Relaxed surfaces of As2Se5 (Fdd2)

Miller indices refer to the conventional cell with roughly a = 11.9 Å, b = 21.1 Å, c = 7.1 Å. A slab's termination, or an adsorbate's site, needn't be the most stable one. Unless it was free, the lattice is the bulk crystal's, which may come from another functional.

A (131) slab (12 As and 30 Se atoms), relaxed in r2SCAN+rVV10 with the first 14 atoms held:
42
Lattice="6.7814 0 0 1.8123 13.9273 0 0 0 26.4072" pbc="T T F"
Se 1.834 0.752 11.487
As 7.145 4.187 12.132
Se 4.904 3.345 12.177
Se 8.037 9.893 12.692
Se 3.568 6.987 12.771
Se 7.153 13.697 13.086
Se 4.646 10.482 13.167
Se 2.697 13.428 13.229
As 3.015 8.966 14.048
As 5.411 1.971 14.088
Se 7.075 5.633 14.07
Se 2.619 5.55 14.363
As 6.406 9.354 14.361
Se 3.17 2.105 14.921
Se 5.044 5.173 6.909
As 4.016 7.347 7.093
Se 1.737 6.872 7.61
Se 7.087 10.68 8.146
Se 4.669 13.554 8.155
Se 4.513 3.686 8.649
Se 6.232 0.201 8.694
Se 2.193 3.336 8.667
Se 4.137 8.5 9.219
As 6.412 12.56 9.487
As 2.146 5.573 9.615
Se 6.382 9.017 9.63
As 3.059 13.013 9.835
Se 6.652 5.735 10.364
Se 6.947 10.962 16.086
Se 3.648 13.285 16.468
As 3.764 0.781 16.849
Se 4.802 5.144 17.172
Se 6.771 1.989 17.379
Se 1.366 5.294 17.444
Se 3.638 9.88 17.585
Se 5.973 9.643 17.768
As 3.633 12.103 18.541
As 6.426 4.065 18.562
As 3.179 4.506 18.808
Se 3.251 2.12 18.851
Se 8.042 12.522 18.979
Se 6.769 0.781 19.464

A (131) slab (12 As and 30 Se atoms), relaxed in r2SCAN+rVV10 with the first 14 atoms held:
42
Lattice="6.7814 0 0 1.8123 13.9273 0 0 0 26.8647" pbc="T T F"
Se 4.904 3.345 11.532
As 7.145 4.187 11.487
Se 8.037 9.893 12.047
Se 3.568 6.987 12.126
Se 7.153 13.697 12.441
Se 4.646 10.482 12.522
Se 2.697 13.428 12.584
As 5.411 1.971 13.442
Se 7.075 5.633 13.425
As 3.015 8.966 13.403
Se 2.619 5.55 13.718
As 6.406 9.354 13.716
Se 3.17 2.105 14.275
Se 6.959 11.022 15.378
As 3.22 8.056 6.361
Se 1.015 7.448 6.902
Se 4.462 6.14 7.146
Se 4.648 13.903 7.539
Se 6.91 10.906 7.589
Se 6.223 0.415 7.995
Se 3.433 9.64 8.256
Se 2.9 4.905 8.411
As 6.365 12.872 8.872
Se 5.637 9.501 8.969
As 3.023 13.187 9.13
As 1.653 6.802 9.19
Se 6.408 5.588 9.663
Se 1.823 0.804 10.885
As 3.699 0.637 16.129
Se 3.221 13.857 16.272
Se 4.536 6.289 16.436
Se 1.17 7.17 16.736
Se 6.967 3.664 16.859
Se 6.011 9.769 17.07
Se 3.636 10.315 17.196
Se 3.62 2.266 17.925
As 6.372 5.741 17.898
As 2.987 6.675 18.201
Se 5.891 2.318 18.449
As 3.182 12.778 18.453
Se 7.787 12.536 18.734
Se 3.511 8.906 19.05

A (011) slab (16 As and 40 Se atoms), relaxed in r2SCAN+rVV10 with the first 22 atoms held:
56
Lattice="11.3491 0 0 0 11.7907 0 0 0 26.8054" pbc="T T F"
Se 5.819 0.804 11.977
Se 0.145 2.143 11.977
Se 2.427 6.96 12.085
Se 8.102 7.779 12.085
Se 8.33 4.012 12.156
Se 2.656 10.726 12.156
As 10.712 4.37 12.381
As 5.037 10.368 12.381
Se 4.601 3.752 13.354
Se 10.276 10.986 13.354
Se 7.805 5.895 13.451
Se 2.13 8.843 13.451
As 10.693 1.423 14.129
As 5.019 1.525 14.129
Se 4.83 6.7 15.179
Se 10.504 8.039 15.179
Se 1.437 1.064 15.287
Se 7.112 1.883 15.287
Se 1.666 4.831 15.358
Se 7.341 9.907 15.358
As 4.048 4.473 15.583
As 9.722 10.266 15.583
Se 4.788 4.375 7.221
Se 10.462 10.364 7.221
As 1.488 1.477 8.223
As 7.162 1.47 8.223
Se 8.271 3.546 8.16
Se 2.596 11.192 8.16
Se 3.011 4.613 8.735
Se 7.044 6.929 8.653
Se 1.37 7.809 8.653
Se 8.685 10.126 8.735
As 6.341 4.673 9.036
As 0.666 10.066 9.036
Se 8.72 0.51 9.667
Se 3.045 2.438 9.667
Se 11.313 5.033 10.141
Se 5.639 9.705 10.141
As 0.423 7.292 10.794
As 6.098 7.446 10.794
Se 9.55 5.042 16.448
Se 3.876 9.697 16.448
Se 6.818 0.006 16.673
Se 1.144 2.942 16.673
As 9.708 7.256 17.317
As 4.034 7.482 17.317
Se 3.71 1.235 17.826
Se 9.385 1.713 17.826
Se 6.524 3.855 18.337
Se 0.85 10.884 18.337
As 8.977 3.86 18.512
Se 0.481 7.092 18.469
Se 6.156 7.646 18.469
As 3.303 10.879 18.512
Se 5.938 5.654 19.693
Se 0.264 9.084 19.693

A (131) slab (20 As and 50 Se atoms), relaxed in r2SCAN+rVV10 with the first 27 atoms held:
70
Lattice="6.7814 0 0 1.8123 13.9273 0 0 0 35.4806" pbc="T T F"
As 3.015 8.966 14.048
As 5.411 1.971 14.088
Se 7.075 5.633 14.07
Se 2.619 5.55 14.363
As 6.406 9.354 14.361
Se 3.17 2.105 14.921
Se 6.959 11.022 16.023
As 3.677 0.53 16.669
Se 3.248 13.615 16.714
Se 4.568 6.236 17.229
Se 6.881 3.33 17.308
Se 3.684 10.04 17.623
Se 1.177 6.825 17.704
Se 6.01 9.771 17.766
Se 3.606 1.976 18.607
As 6.328 5.309 18.585
As 3.755 12.241 18.624
Se 5.932 1.893 18.9
As 2.937 5.697 18.898
Se 8.295 12.376 19.457
Se 3.49 7.365 20.56
As 2.02 10.8 21.205
Se 6.56 9.958 21.25
Se 1.1 2.579 21.766
Se 5.225 13.601 21.844
Se 4.49 3.168 22.241
Se 6.997 6.383 22.16
Se 5.116 5.094 6.911
As 4.083 7.267 7.083
Se 1.811 6.787 7.618
Se 7.135 10.642 8.171
Se 4.688 13.488 8.23
Se 2.28 3.265 8.715
Se 4.599 3.624 8.668
Se 6.253 0.15 8.778
Se 4.206 8.424 9.206
As 6.44 12.488 9.546
As 2.233 5.51 9.636
Se 6.446 8.948 9.626
As 3.077 12.95 9.912
Se 6.736 5.681 10.372
Se 1.854 0.69 11.563
Se 4.918 3.336 12.163
As 7.177 4.145 12.164
Se 8.035 9.882 12.695
Se 3.578 6.989 12.78
Se 4.659 10.456 13.128
Se 7.141 13.687 13.116
Se 2.68 13.397 13.304
Se 2.541 6.112 22.296
As 2.856 1.651 23.115
Se 1.941 12.282 23.112
As 7.115 8.585 23.163
As 6.217 1.901 23.344
Se 4.269 12.197 23.464
Se 4.946 8.747 24.19
Se 6.835 3.404 25.143
Se 3.65 5.899 25.562
As 5.57 7.327 26.027
Se 6.549 11.689 26.326
Se 1.774 8.509 26.478
Se 3.116 11.788 26.527
Se 3.499 2.444 26.61
Se 5.821 2.106 26.812
As 3.563 4.651 27.593
As 1.401 10.576 27.675
As 4.91 11.042 27.94
Se 1.19 5.086 28
Se 5.026 8.653 28.024
Se 1.746 7.259 28.535

A (131) slab (20 As and 50 Se atoms), relaxed in r2SCAN+rVV10 with the first 25 atoms held:
70
Lattice="6.7814 0 0 1.8123 13.9273 0 0 0 35.938" pbc="T T F"
Se 2.619 5.55 13.718
As 6.406 9.354 13.716
Se 3.17 2.105 14.275
Se 6.959 11.022 15.378
As 3.677 0.53 16.023
Se 3.248 13.615 16.068
Se 4.568 6.236 16.584
Se 6.881 3.33 16.662
Se 3.684 10.04 16.978
Se 1.177 6.825 17.059
Se 6.01 9.771 17.12
As 6.328 5.309 17.94
Se 3.606 1.976 17.962
As 3.755 12.241 17.979
Se 5.932 1.893 18.255
As 2.937 5.697 18.252
Se 8.295 12.376 18.812
Se 3.49 7.365 19.915
Se 6.56 9.958 20.605
As 2.02 10.8 20.56
Se 1.1 2.579 21.12
Se 5.225 13.601 21.199
Se 6.997 6.383 21.514
Se 4.49 3.168 21.595
Se 2.541 6.114 21.657
As 3.416 7.851 6.362
Se 1.205 7.216 6.865
Se 4.647 5.869 6.959
Se 4.685 13.478 7.646
Se 7.056 10.567 7.757
Se 6.251 0.061 8.117
Se 3.107 4.593 8.215
Se 3.614 9.258 8.386
As 6.411 12.512 9.018
As 1.837 6.427 9.104
Se 5.817 9.077 9.08
As 3.058 12.872 9.281
Se 6.621 5.132 9.437
Se 1.855 0.602 10.928
Se 4.958 3.274 11.542
As 7.24 4.011 11.481
Se 8.023 9.789 11.998
Se 3.735 6.947 12.192
Se 4.643 10.479 12.529
Se 7.134 13.631 12.511
Se 2.672 13.367 12.702
Se 7.126 5.727 13.192
As 3.024 8.93 13.383
As 5.417 1.923 13.465
As 2.86 1.648 22.479
As 7.06 8.583 22.523
Se 1.955 12.268 22.483
Se 4.277 12.101 22.73
As 6.263 2.12 22.822
Se 4.824 8.678 23.357
Se 6.746 3.889 24.443
As 5.367 7.303 25.274
Se 3.073 6.612 25.406
Se 6.222 13.032 25.403
Se 2.847 13.878 25.721
Se 1.843 10.36 25.887
Se 5.86 2.641 26.17
Se 3.464 3.07 26.272
As 8.041 12.466 26.881
Se 5.285 9.003 27.003
As 4.659 13.333 27.171
Se 7.559 9.061 27.522
As 3.029 5.528 27.586
Se 0.856 5.357 27.91
Se 3.351 1.62 28.089
